Relaxed structures: amorphous As41Ge27Te32

A learned potential made each cell by melting and quenching, and DFT then relaxed it at 0 K.

A cell of the glass, with its volume free (As40Ge26Te31), relaxed in r2SCAN+rVV10:
97
Lattice="14.1345 0 0 0 14.1345 0 0 0 14.1345" pbc="T T T"
As 3.654 0.694 0.103
Te 7.681 5.277 0.294
Ge 13.23 13.388 0.347
As 10.718 13.927 0.327
Ge 3.855 5.954 0.45
Te 8.054 1.08 0.514
As 11.104 3.833 0.806
As 0.24 11.056 0.815
As 0.031 5.824 0.88
Te 8.316 10.846 0.851
As 5.269 2.327 1.052
Te 5.371 7.902 1.398
As 11.444 8.914 1.441
Ge 1.973 9.181 1.584
Te 14.081 1.254 1.845
Ge 11.487 1.64 1.791
Ge 10.083 12.33 2.05
Te 3.379 4.01 2.112
As 3.878 10.999 2.121
Ge 13.201 7.442 2.449
Te 2.9 13.404 2.394
Ge 6.369 11.15 2.612
Te 12.062 10.879 3.075
Ge 5.524 1.372 3.327
As 0.679 8.798 3.702
As 6.73 13.359 3.821
Ge 9.188 13.576 3.964
Te 10.274 1.802 4.127
Te 12.159 5.763 4.23
Te 2.205 6.774 4.374
Ge 6.606 9.369 4.388
As 8.184 6.244 4.473
As 3.426 1.553 4.586
Te 9.142 8.684 4.633
Te 6.904 3.085 4.77
As 5.81 7.005 4.893
Te 14.108 13.759 5.41
As 4.472 3.604 5.69
Ge 0.21 5.747 5.731
As 0.647 3.267 5.865
Te 9.768 11.894 5.872
Te 4.849 10.663 6.003
Ge 5.911 13.036 6.14
As 3.814 0.146 6.607
Te 1.095 11.492 6.622
Te 9.225 5.251 6.754
Te 12.572 2.938 7.211
As 5.384 7.751 7.294
As 11.825 8.948 7.287
Ge 8.026 12.913 7.522
Ge 13.787 7.371 7.574
As 7.51 8.972 7.624
As 4.556 2.251 7.74
Ge 13.452 0.517 7.751
Te 9.162 1.136 7.809
Ge 2.144 2.939 7.93
Ge 13.102 10.979 8.042
Ge 7.211 3.302 8.086
Te 1.619 8.842 8.534
As 8.486 6.915 8.724
As 11.815 13.021 8.655
As 6.242 5.854 8.756
Te 2.363 5.264 8.979
Te 1.269 0.995 9.421
As 12.783 6.298 9.553
As 8.723 11.788 9.63
As 11.794 8.568 9.764
Ge 7.022 10.02 9.818
Te 4.782 11.426 10.042
As 13.933 9.929 10.109
Te 10.105 4.58 10.188
Ge 8.876 1.164 10.438
As 12.13 2.955 10.695
As 7.777 3.343 10.661
Ge 5.844 6.645 11.072
Ge 12.306 13.19 11.089
As 5.512 13.661 11.186
As 0.183 6.906 11.424
Te 3.799 8.189 11.445
As 7.945 13.241 11.412
As 1.963 5.208 11.708
Te 7.902 8.268 11.71
As 10.932 1.111 11.775
Te 4.681 2.796 11.962
As 0.246 13.821 12.295
Te 11.093 11.192 12.416
Te 1.641 11.528 12.626
Ge 12.587 3.889 12.929
Ge 5.526 5.018 12.939
Te 0.976 3.153 12.994
As 12.605 6.318 13.108
Ge 5.508 9.27 13.187
As 9.117 3.201 13.531
As 12.929 9.584 13.643
As 5.453 13.249 13.661
Ge 4.074 11.243 13.788
As 1.782 7.216 14.026

A cell of the glass, with its volume free (As42Ge28Te33), relaxed in r2SCAN+rVV10:
103
Lattice="14.4822 0 0 0 14.4822 0 0 0 14.4822" pbc="T T T"
As 8.837 5.164 0.128
Ge 2.939 13.68 0.129
Ge 5.121 3.629 0.52
Ge 1.356 4.844 0.662
As 3.499 11.443 1.227
As 5.843 1.506 1.621
Te 12.518 6.505 1.627
As 1.776 0.718 1.765
Te 8.345 7.107 1.758
Te 3.737 7.673 1.766
Te 6.857 12.123 1.774
Te 10.369 1.436 2.119
Ge 9.313 3.823 2.094
Te 12.919 10.561 2.149
Ge 4.837 5.37 2.3
Te 9.145 10.736 2.347
As 12.838 13.137 2.683
Ge 3.84 0.981 3.066
As 1.132 5.103 3.204
Ge 10.985 5.174 3.317
Ge 0.778 13.497 3.312
As 2.377 11.589 3.403
As 0.149 2.863 3.474
As 7.298 3.634 3.526
As 6.792 6.034 3.597
As 3.378 4.834 4.212
Te 4.273 13.148 4.308
As 12.697 7.751 4.648
Te 5.669 9.475 4.6
Ge 9.578 12.012 4.564
Ge 9.763 1.17 4.668
Te 12.561 3.718 4.937
Te 7.74 13.988 4.868
As 3.814 2.544 4.999
As 10.409 6.885 5.004
As 11.958 12.626 4.962
Ge 14.216 5.875 5.4
Ge 1.418 2.224 5.567
Te 8.652 3.291 5.754
Te 0.759 14.222 5.881
As 11.556 0.279 6.108
As 3.707 8.391 6.122
As 7.257 6.828 6.652
Ge 12.235 9.008 6.731
Ge 7.14 9.303 6.738
Te 9.542 10.47 6.705
As 10.817 5.507 7.121
Te 14.234 10.664 7.153
Ge 7.678 13.45 7.54
As 0.436 3.175 7.646
As 3.568 10.366 7.611
Ge 5.067 6.938 7.745
Te 1.08 7.257 7.671
As 4.441 4.543 7.903
As 10.218 13.731 7.905
Ge 2.029 4.902 8.322
Te 4.432 0.62 8.417
As 6.979 1.268 8.498
Ge 8.753 6.12 8.457
As 12.072 7.148 8.527
As 5.835 10.333 8.654
Te 10.313 1.649 9.002
Ge 2.281 9.018 9.3
Te 9.89 8.188 9.563
As 13.148 10.45 9.559
As 5.844 8.141 9.768
Te 1.469 13.696 9.924
Ge 0.905 1.988 9.99
Te 12.42 4.759 10.079
As 8.228 4.314 10.155
Ge 4.453 4.214 10.376
Te 12.907 13.05 10.362
As 7.209 0.04 10.634
As 3.844 1.823 10.679
Te 8.789 11.19 10.843
As 0.749 10.189 10.862
Te 1.913 4.938 10.952
As 3.727 7.985 10.973
Te 12.801 1.655 11.151
Te 4.568 12.22 11.291
As 9.377 0.916 11.362
Ge 10.448 13.141 11.457
As 6.405 5.302 11.628
Te 10.282 5.084 11.782
As 14.306 8.142 12.018
Ge 5.862 1.566 12.058
Ge 3.874 9.966 12.41
Te 11.926 9.137 12.52
Ge 6.832 11.635 12.484
Ge 1.314 13.788 12.583
As 6.977 3.561 13.329
Te 14.345 1.324 13.461
Te 6.135 9.398 13.607
Te 2.824 3.02 13.888
Ge 12.595 11.143 14.039
As 0.341 12.108 13.999
As 5.266 0.151 14.092
As 2.521 6.768 14.108
Ge 2.018 10.33 14.068
Te 10.728 12.961 14.056
As 7.476 13.441 14.085
Te 13.383 4.609 14.241
As 0.646 8.335 14.381

A cell of the glass, with its volume free (As40Ge26Te31), relaxed in r2SCAN+rVV10:
97
Lattice="14.3126 0 0 0 14.3126 0 0 0 14.3126" pbc="T T T"
Te 1.153 2.354 0.047
Te 4.629 4.653 0.028
As 7.096 2.36 0.293
Te 10.932 3.427 0.461
Ge 12.501 11.319 0.553
As 8.506 4.383 0.719
As 4.413 7.266 0.786
Ge 3.256 12.705 0.939
Ge 8.715 0.719 1.022
As 0.349 10.146 0.995
Te 0.918 6.186 1.321
Te 6.937 7.773 1.361
Te 7.556 12.665 1.376
Te 10.371 7.208 2.147
Te 4.221 10.676 2.246
Ge 2.212 2.356 2.424
Ge 2.808 14.273 2.771
As 12.756 7.998 2.92
Te 11.455 11.892 2.914
As 9.869 0.772 3.137
Te 12.857 1.305 3.076
As 10.872 3.031 3.078
Ge 3.683 6.417 3.055
Ge 4.103 3.901 3.152
Te 6.732 3.176 3.65
As 0.41 2.867 4.048
Te 0.874 13.035 3.956
As 7.705 0.714 4.304
Te 1.834 7.87 4.294
Ge 12.157 9.898 4.426
As 4.691 14.284 4.414
Ge 4.66 11.789 4.61
Ge 10.193 6.787 4.74
Te 5.846 7.094 4.672
Te 12.827 6.255 4.934
Te 7.165 11.117 4.956
Ge 0.895 0.878 5.397
Te 3.266 3.868 5.678
Te 10.031 9.192 5.757
Ge 3.212 1.246 6.041
Ge 6.372 4.634 6.001
Ge 3.755 8.236 5.977
As 10.669 2.042 6.16
As 3.251 10.647 6.297
Te 9.099 5.166 6.374
Te 13.812 10.053 6.446
As 10.538 13.857 6.393
As 8.141 0.163 6.704
As 13.592 0.384 7.128
As 12.854 2.718 7.136
As 7.01 9.795 7.247
Ge 12.496 7.794 7.273
As 8.815 2.339 7.776
As 3.499 7.059 8.124
As 4.914 10.744 8.057
As 8.695 11.262 8.392
As 5.825 6.263 8.469
Te 3.154 1.608 8.622
As 5.224 13.125 8.593
As 0.028 6.525 8.65
Ge 0.845 0.414 9.043
Te 11.074 13.551 8.988
Ge 12.103 2.901 9.459
As 7.487 13.144 9.54
As 3.881 9.1 9.633
Te 1.419 12.222 9.64
Ge 9.998 1.525 9.8
Ge 12.519 5.33 9.887
Te 10.438 6.923 9.858
As 6.19 8.281 9.974
As 0.101 8.544 10.042
Te 5.17 4.274 10.069
As 8.87 9.892 10.51
Ge 3.803 12.912 10.629
Te 14.024 1.838 10.929
Ge 12.131 8.457 11.146
As 11.11 10.724 11.36
As 1.278 5.454 11.497
Ge 7.476 11.684 11.556
As 1.666 7.832 11.9
Te 4.959 10.933 12.02
Te 8.295 1.718 12.05
Te 3.196 0.614 12.188
Ge 6.135 5.35 12.202
As 13.215 5.138 12.268
As 5.766 7.758 12.294
As 8.528 5.299 12.721
As 10.096 0.275 13.325
As 12.333 7.234 13.257
As 8.06 7.75 13.263
Ge 8.945 12.348 13.468
Te 13.717 13.282 13.619
Ge 1.981 4.73 13.742
As 10.488 10.359 13.721
As 1.509 11.706 13.676
Ge 0.226 8.081 13.907
Te 5.17 14.04 14.012

A cell of the glass, with its volume free (As42Ge28Te33), relaxed in r2SCAN+rVV10:
103
Lattice="14.4309 0 0 0 14.4309 0 0 0 14.4309" pbc="T T T"
Ge 3.11 9.772 0.057
Te 12.917 13.696 0.061
As 0.957 12.714 0.18
Ge 9.376 2.277 0.369
Te 11.514 3.736 0.412
Te 8.711 7.436 0.562
Te 4.337 12.095 0.632
As 5.853 0.949 0.684
Ge 1.162 5.306 0.748
As 12.501 7.17 0.821
Ge 7.073 3.056 0.991
Ge 13.277 9.671 0.966
As 3.406 6.165 1.093
Te 10.895 10.969 1.154
Ge 1.081 1.179 1.307
As 7.672 13.834 1.595
As 10.003 0.275 1.658
Te 2.509 8.391 2.239
As 6.751 9.892 2.245
Ge 9.159 9.418 2.327
Te 3.266 2.111 2.613
As 13.686 2.241 2.654
Te 14.226 4.82 2.924
Te 6.385 4.618 3.083
Ge 3.627 4.688 3.1
Ge 6.931 12.046 3.324
Te 14.211 9.911 3.537
Te 10.038 4.069 3.71
Ge 9.925 1.479 3.843
Te 5.673 8.067 4.065
As 12.984 13.647 4.106
Te 4.573 12.602 4.37
Te 7.467 0.923 4.529
As 0.644 2.132 4.714
As 9.821 9.409 4.724
As 12.495 11.334 4.938
Te 9.083 11.921 4.92
As 0.692 14.153 5.239
Te 2.498 5.643 5.432
Ge 6.885 3.362 5.525
As 11.431 0.484 5.563
Ge 7.723 8.474 5.59
As 12.833 2.51 5.837
Ge 11.204 4.556 6.145
As 4.982 6.141 6.181
Te 4.348 2.352 6.349
Te 13.269 7.24 6.58
Ge 5.649 12.451 6.755
Te 8.378 6.302 6.874
As 13.953 11.11 6.94
Te 2.385 9.48 7.001
Ge 4.544 8.164 7.536
Te 6.571 9.949 7.529
As 7.414 14.094 7.56
As 0.591 0.239 7.68
Ge 1.238 7.139 7.729
Te 9.729 2.96 7.827
Ge 12.666 9.309 8.04
As 13.691 2.283 8.07
Ge 4.106 4.507 8.186
Ge 5.667 1.235 8.329
Te 10.138 9.939 8.287
Te 3.569 12.482 8.388
Ge 13.378 12.993 8.389
As 11.073 13.79 8.735
Ge 9.673 7.418 8.902
As 11.567 1.712 9.25
Te 6.37 3.46 9.604
As 3.931 0.288 9.749
As 11.6 6.137 9.764
Te 4.664 6.957 9.878
Te 7.644 12.819 9.872
As 2.34 3.612 10.013
As 0.265 4.938 10.017
Ge 13.011 8.151 10.213
As 0.933 7.351 10.264
As 8.175 6.914 10.806
As 13.798 12.437 10.756
As 0.442 0.238 11.105
As 5.087 9.296 11.201
Te 7.807 9.447 11.227
As 11.454 13.269 11.165
Ge 5.614 13.75 11.235
As 2.454 11.849 11.593
As 3.41 4.952 11.681
As 10.242 5.882 11.839
As 5.044 3.214 12.031
Te 11.849 9.672 12.031
Te 8.975 1.875 12.225
Ge 12.756 0.69 12.276
As 11.948 3.112 12.339
Ge 14.041 4.461 12.401
As 4.782 11.727 12.436
As 2.11 14.004 12.804
Ge 6.974 0.369 12.98
As 1.09 10.537 13.251
Ge 10.939 7.649 13.438
As 4.722 8.221 13.407
Te 6.458 4.785 13.534
As 14.29 6.695 13.618
Te 1.536 3.079 13.786
Te 8.279 12.61 13.76
Ge 6.903 9.529 14.094

A cell of the glass, with its volume free (As40Ge26Te31), relaxed in r2SCAN+rVV10:
97
Lattice="14.1559 0 0 0 14.1559 0 0 0 14.1559" pbc="T T T"
Te 7.065 5.149 0.02
Ge 13.535 0.245 0.176
As 3.189 13.261 0.183
Te 11.461 11.119 0.347
As 4.403 5.014 0.357
Te 10.585 5.371 0.448
As 6.664 7.731 0.733
Te 0.65 2.415 1.139
Ge 4.748 2.763 1.236
Te 7.229 13.921 1.228
Te 11.142 0.778 1.255
Ge 2.909 1.142 1.639
Te 13.873 7.055 1.703
As 13.762 10.878 1.688
Ge 4.959 12.802 1.892
Ge 2.15 8.026 1.983
Ge 9.975 3.39 2.133
As 5.966 10.522 2.124
As 0.388 13.175 2.108
Ge 3.621 6.093 2.523
Ge 7.826 4.695 2.578
As 7.521 7.241 3.031
As 8.091 11.425 3.128
Ge 12.618 0.181 3.379
Te 10.643 8.714 3.351
Te 5.988 3.061 3.506
Te 2.252 10.088 3.644
Te 2.262 4.283 3.778
Ge 12.539 10.454 3.819
Te 3.729 14.089 3.849
Te 11.738 4.289 3.879
As 5.29 7.26 3.974
Ge 4.806 9.75 4.169
Te 9.087 1.42 4.572
As 6.716 12.673 4.706
As 8.708 9.782 4.84
As 11.83 12.527 4.897
Ge 11.617 1.959 4.965
As 13.448 9.165 5.676
Ge 13.692 5.844 5.956
As 6.095 10.733 6.128
Ge 5.294 6.169 6.194
Ge 8.417 13.621 6.204
Te 0.445 3.2 6.341
As 13.832 13.001 6.326
As 7.194 4.652 6.396
As 3.167 4.919 6.373
Ge 9.915 11.416 6.413
Te 1.857 7.152 6.559
Te 8.987 6.52 6.661
As 0.678 10.773 6.934
As 11.508 9.501 7.246
As 4.659 1.942 7.388
Te 12.271 2.196 7.463
Te 4.669 12.439 7.645
Ge 6.468 0.357 7.65
Te 5.182 8.039 8.008
Te 12.321 6.256 8.315
As 12.473 12.887 8.432
As 8.283 11.325 8.639
Ge 7.733 7.687 8.65
Ge 6.953 4.166 8.835
As 13.192 10.497 8.802
As 8.784 2.488 8.856
As 3.412 4.893 9.173
As 1.251 3.749 9.488
As 4.947 2.979 9.598
As 9.295 9.353 9.69
As 7.465 0.637 9.907
Ge 0.128 5.984 9.943
As 9.402 13.172 9.891
Ge 6.088 12.079 10.147
As 14.072 14.023 10.058
As 1.76 7.871 10.193
As 7.193 6.084 10.406
Te 1.673 12.086 10.451
Ge 9.6 3.299 11.012
Te 9.678 5.872 11.097
Te 5.487 9.699 11.228
Te 12.09 2.749 11.282
As 3.405 6.358 11.257
Ge 8.03 9.8 11.793
Te 1.707 2.882 11.945
As 12.51 13.728 12.01
As 12.465 11.247 12.065
Te 8.623 12.317 12.278
Te 4.516 14.11 12.258
As 13.731 5.76 12.368
Ge 1.123 8.842 12.443
As 0.668 11.239 12.712
As 1.909 5.256 12.992
Te 8.618 2.019 13.092
As 13.229 7.884 13.447
Ge 6.111 1.443 13.746
Ge 12.605 3.888 13.7
Te 3.282 8.756 13.92
Te 8.887 8.86 14.114

A cell of the glass, with its volume free (As42Ge28Te33), relaxed in r2SCAN+rVV10:
103
Lattice="14.4615 0 0 0 14.4615 0 0 0 14.4615" pbc="T T T"
As 12.16 1.982 0.125
As 2.166 12.481 0.077
Te 4.22 9.467 0.34
As 7.347 11.578 0.345
Te 4.657 5.17 0.355
Te 11.12 5.519 0.738
Ge 13.996 0.468 0.855
Te 0.337 7.36 0.855
Te 12.686 12.689 0.951
As 8.615 0.518 1.238
As 0.357 11.219 1.209
As 6.186 0.576 1.606
Ge 2.921 7.037 2.028
As 6.131 10.186 1.992
As 12.042 3.509 2.129
As 0.439 3.726 2.062
Te 10.575 9.522 2.088
As 8.639 12.639 2.149
As 3.103 1.277 2.313
Ge 7.061 3.54 2.349
Ge 3.021 13.256 2.277
As 7.464 6.028 2.463
As 0.695 1.405 2.849
Ge 10.998 7.063 2.859
As 2.575 4.547 3.046
Ge 14.401 8.916 3.103
Te 9.52 2.515 3.249
Ge 4.944 11.976 3.268
As 6.806 13.604 3.55
As 5.64 7.073 3.754
As 12.125 10.794 3.829
Te 13.212 6.455 4.104
Te 2.393 8.652 4.119
Ge 9.089 6.451 4.231
Te 1.361 12.58 4.328
Te 10.623 13.002 4.573
Te 5.838 3.036 4.792
As 9.594 4.265 5.231
Ge 7.392 7.939 5.307
Ge 3.632 11.261 5.345
As 2.352 5.21 5.371
Ge 4.827 5.418 5.397
Te 7.354 10.531 5.612
Te 13.501 1.267 5.664
As 11.392 9.725 5.943
Ge 2.041 0.219 6.196
Ge 13.808 3.871 6.292
Ge 12.546 7.585 6.406
Ge 7.662 3.622 6.76
Te 4.621 13.503 6.773
Ge 11.38 4.119 6.908
As 13.237 11.025 7.049
As 11.553 12.925 7.035
Te 2.78 3.165 7.171
Te 8.426 1.122 7.262
Te 0.452 7.961 7.347
As 7.272 7.339 7.689
As 5.128 6.185 7.764
As 10.988 6.323 7.915
Ge 6.34 9.651 7.917
As 12.503 0.549 7.989
Ge 10.602 2.137 8.24
Te 3.718 9.458 8.174
As 10.048 11.553 8.478
Te 0.933 13.83 8.584
Ge 4.256 11.939 8.847
As 1.961 5.041 8.904
As 5.919 4.151 9.032
Te 14.001 3.889 9.089
As 12.076 10.19 9.08
As 6.658 11.629 9.426
Ge 13.83 8.001 9.815
As 12.391 5.922 9.882
Te 8.239 4.694 10.179
Te 9.372 8.704 10.18
As 1.094 10.643 10.224
As 2.496 12.732 10.416
Te 3.578 1.646 10.473
Te 9.719 12.915 10.676
Te 10.828 2.396 10.781
Ge 13.228 11.317 10.978
As 2.557 4 11.075
Ge 4.835 4.926 11.127
Ge 7.589 7.077 11.116
As 5.082 7.376 11.184
Te 12.28 13.808 11.243
Te 1.183 6.967 11.525
Te 6.099 10.651 11.739
As 2.055 9.379 12.136
Ge 8.746 10.211 12.425
As 6.309 14.379 12.43
Te 12.367 9.507 12.717
Ge 4.716 1.798 12.822
Te 13.708 3.277 12.923
As 6.087 3.867 12.967
Te 8.689 0.896 13.139
As 1.108 14.437 13.49
Ge 5.425 7.42 13.645
Te 8.072 7.567 13.709
Ge 0.23 9.564 13.824
As 1.451 3.822 14.253
Ge 2.723 1.639 14.354
As 5.587 13.256 14.451
